Relaxed structures: Fdd2 Sr3P4(010) on P-3m1 BaMg2P2(0001)

2 cells of Sr3P4(010) on 5 of BaMg2P2(0001), with [10-1] along [1-100]; the film is strained by +2.2% and −3.7% in the plane and +0.7% along its normal. The learned potential PET-MAD placed the film on the substrate, for up to three pairs of terminations. DFT then relaxed up to 6 Å on each side of the interface, with the rest of the substrate held and the rest of the film rigid, and the same atoms of each slab alone.

The interface (15 Ba, 30 Mg, 78 P and 36 Sr atoms), relaxed in r2SCAN+rVV10:
159
Lattice="0 7.5345 0 -10.8751 -3.7672 0 0 0 60.48" pbc="T T F"
Mg -8.706 -2.51 6.536
Mg -6.531 1.257 6.536
Mg -2.181 1.257 6.536
Mg -4.356 5.025 6.536
Mg -0.006 5.025 6.536
P -6.529 -1.256 7.088
P -8.704 2.511 7.088
P -4.354 2.511 7.088
P -0.004 2.511 7.088
P -2.179 6.279 7.088
Ba -10.874 -3.764 9.269
Ba -8.699 0.003 9.269
Ba -4.349 0.003 9.269
Ba -6.524 3.77 9.269
Ba -2.174 3.77 9.269
P -8.7 -2.511 11.354
P -6.525 1.256 11.354
P -2.175 1.256 11.354
P -4.35 5.023 11.354
P 0 5.023 11.354
Mg -6.525 -1.256 12.113
Mg -8.7 2.511 12.113
Mg -4.35 2.511 12.113
Mg 0 2.511 12.113
Mg -2.175 6.279 12.113
Mg -8.7 -2.511 13.97
Mg -6.525 1.256 13.97
Mg -2.175 1.256 13.97
Mg -4.35 5.023 13.97
Mg 0 5.023 13.97
P -6.525 -1.256 14.729
P -8.7 2.511 14.729
P -4.35 2.511 14.729
P 0 2.511 14.729
P -2.175 6.279 14.729
Ba -8.7 0 16.831
Ba -4.35 0 16.831
Ba 0 0 16.831
Ba -6.525 3.767 16.831
Ba -2.175 3.767 16.831
P -8.7 -2.511 18.932
P -6.525 1.256 18.932
P -2.175 1.256 18.932
P -4.35 5.023 18.932
P 0 5.023 18.932
Mg -6.525 -1.256 19.691
Mg -8.7 2.511 19.691
Mg -4.35 2.511 19.691
Mg 0 2.511 19.691
Mg -2.175 6.279 19.691
Mg -8.7 -2.511 21.548
Mg -6.525 1.256 21.548
Mg -2.175 1.256 21.548
Mg -4.35 5.023 21.548
Mg 0 5.023 21.548
P -6.525 -1.256 22.307
P -8.7 2.511 22.307
P -4.35 2.511 22.307
P 0 2.511 22.307
P -2.175 6.279 22.307
Ba -10.845 -3.749 24.316
Ba -4.438 0.059 24.422
Ba -2.187 3.669 24.411
Ba -6.515 3.759 24.434
Ba -8.688 -0.016 24.482
P -4.184 5.106 26.289
P -0.135 4.886 26.368
P -8.585 -2.533 26.498
P -6.631 1.26 26.735
Mg -2.11 6.458 26.932
P -2.187 1.434 27.13
Mg -9.088 2.566 27.121
Mg -6.295 -1.427 27.366
Mg -4.524 2.691 27.364
Mg -10.603 -1.403 27.467
Sr -1.962 4.095 29.143
P -10.354 2.43 29.374
P -5.271 4.294 29.486
Sr -7.268 2.13 29.614
Sr -1.856 0.315 30.344
P -10.399 -1.429 30.459
P -5.025 0.333 30.709
P -4.142 5.79 30.674
P -9.645 3.976 30.772
Sr -7.281 -1.779 31.051
P -1.285 2.838 31.822
P -6.652 0.858 32.221
Sr -10.071 1.216 32.196
Sr -4.497 3.039 32.223
Sr -10.136 -2.577 33.619
Sr -4.481 -0.743 33.67
P -6.72 4.634 33.804
P -1.319 6.521 33.807
Sr -7.285 2.053 35.143
P -10.446 2.242 35.135
Sr -1.847 3.936 35.143
P -5.009 4.126 35.135
P -9.588 0.099 35.166
P -4.151 1.982 35.166
Sr -7.359 -1.673 36.55
P -10.504 -1.442 36.465
Sr -1.922 0.211 36.55
P -5.067 0.442 36.465
Sr -10.08 1.15 38.081
Sr -4.642 3.034 38.081
P -7.795 3.266 38.162
P -2.358 5.15 38.162
Sr -10.012 -2.653 39.485
Sr -4.575 -0.77 39.485
P -7.725 -0.587 39.503
P -2.288 1.297 39.503
P -6.874 4.804 39.46
P -1.436 6.688 39.46
P -9.455 -0.067 40.835
P -4.017 1.817 40.835
Sr -7.275 2.086 40.951
Sr -1.838 3.969 40.951
Sr -7.273 -1.683 42.417
Sr -1.835 0.201 42.417
P -9.45 3.7 42.534
P -4.012 5.584 42.534
P -6.869 1.041 43.906
Sr -10.004 1.111 43.882
P -1.432 2.924 43.906
Sr -4.566 2.995 43.882
P -7.728 3.184 43.874
P -2.29 5.068 43.874
P -7.785 -0.5 45.204
P -2.348 1.384 45.204
Sr -10.078 -2.615 45.289
Sr -4.641 -0.731 45.289
Sr -7.361 2.092 46.82
Sr -1.923 3.975 46.82
P -10.514 2.324 46.901
P -5.077 4.208 46.901
Sr -7.293 -1.711 48.225
P -10.444 -1.528 48.243
Sr -1.856 0.172 48.225
P -5.006 0.355 48.243
P -9.592 3.863 48.2
P -4.155 5.746 48.2
P -6.732 0.864 49.568
P -1.294 2.747 49.568
Sr -10.009 1.154 49.707
Sr -4.571 3.038 49.707
Sr -9.947 -2.641 51.161
Sr -4.51 -0.757 51.161
P -6.724 4.659 51.297
P -1.286 6.542 51.297
Sr -7.222 1.954 52.431
Sr -1.784 3.837 52.431
P -9.642 0.144 52.665
P -4.204 2.027 52.665
P -10.49 2.253 52.757
P -5.053 4.136 52.757
Sr -7.322 -1.521 53.933
Sr -1.884 0.363 53.933
P -10.444 -1.441 53.96
P -5.007 0.443 53.96

The strained slab of Fdd2 Sr3P4(010) alone (48 P and 36 Sr atoms), relaxed in r2SCAN+rVV10:
84
Lattice="0 7.5345 0 -10.8751 -3.7672 0 0 0 38.4" pbc="T T F"
Sr -7.33 2.25 6.924
P -10.452 2.329 6.946
Sr -1.893 4.133 6.924
P -5.015 4.213 6.946
P -10.473 -1.49 8.109
P -5.036 0.394 8.109
P -9.629 3.932 8.211
P -4.192 5.815 8.211
Sr -7.218 -1.79 8.437
Sr -1.78 0.094 8.437
P -6.728 0.92 9.571
P -1.291 2.804 9.571
Sr -9.967 1.161 9.729
Sr -4.529 3.045 9.729
Sr -10.028 -2.587 11.158
Sr -4.591 -0.704 11.158
P -6.743 4.651 11.319
P -1.305 6.535 11.319
P -10.454 2.254 12.649
P -5.016 4.138 12.649
P -9.595 0.111 12.68
P -4.158 1.994 12.68
Sr -7.292 2.065 12.656
Sr -1.855 3.949 12.656
P -10.511 -1.429 13.978
P -5.074 0.454 13.978
Sr -7.367 -1.661 14.064
Sr -1.929 0.223 14.064
Sr -10.087 1.162 15.595
Sr -4.649 3.046 15.595
P -7.803 3.278 15.676
P -2.365 5.162 15.676
Sr -10.019 -2.641 16.999
Sr -4.582 -0.758 16.999
P -7.732 -0.575 17.017
P -2.295 1.309 17.017
P -6.881 4.817 16.974
P -1.443 6.7 16.974
P -9.462 -0.055 18.349
P -4.024 1.829 18.349
Sr -7.282 2.098 18.464
Sr -1.845 3.981 18.464
Sr -7.28 -1.671 19.931
Sr -1.843 0.213 19.931
P -9.457 3.712 20.048
P -4.019 5.596 20.048
Sr -10.011 1.123 21.396
P -6.876 1.053 21.42
P -1.439 2.936 21.42
Sr -4.573 3.007 21.396
P -7.735 3.196 21.388
P -2.297 5.08 21.388
P -7.793 -0.488 22.718
P -2.355 1.396 22.718
Sr -10.085 -2.602 22.803
Sr -4.648 -0.719 22.803
Sr -7.368 2.104 24.334
Sr -1.93 3.987 24.334
P -10.521 2.336 24.415
P -5.084 4.22 24.415
Sr -7.301 -1.699 25.738
Sr -1.863 0.184 25.738
P -9.6 3.875 25.713
P -4.162 5.758 25.713
P -10.451 -1.516 25.756
P -5.014 0.367 25.756
P -6.739 0.876 27.081
P -1.301 2.76 27.081
Sr -10.016 1.166 27.221
Sr -4.579 3.05 27.221
Sr -9.955 -2.628 28.674
Sr -4.517 -0.745 28.674
P -6.731 4.671 28.811
P -1.294 6.554 28.811
Sr -7.229 1.966 29.945
Sr -1.792 3.849 29.945
P -9.649 0.156 30.179
P -4.211 2.04 30.179
P -10.497 2.265 30.271
P -5.06 4.148 30.271
Sr -7.329 -1.509 31.446
Sr -1.891 0.375 31.446
P -10.452 -1.429 31.474
P -5.014 0.455 31.474
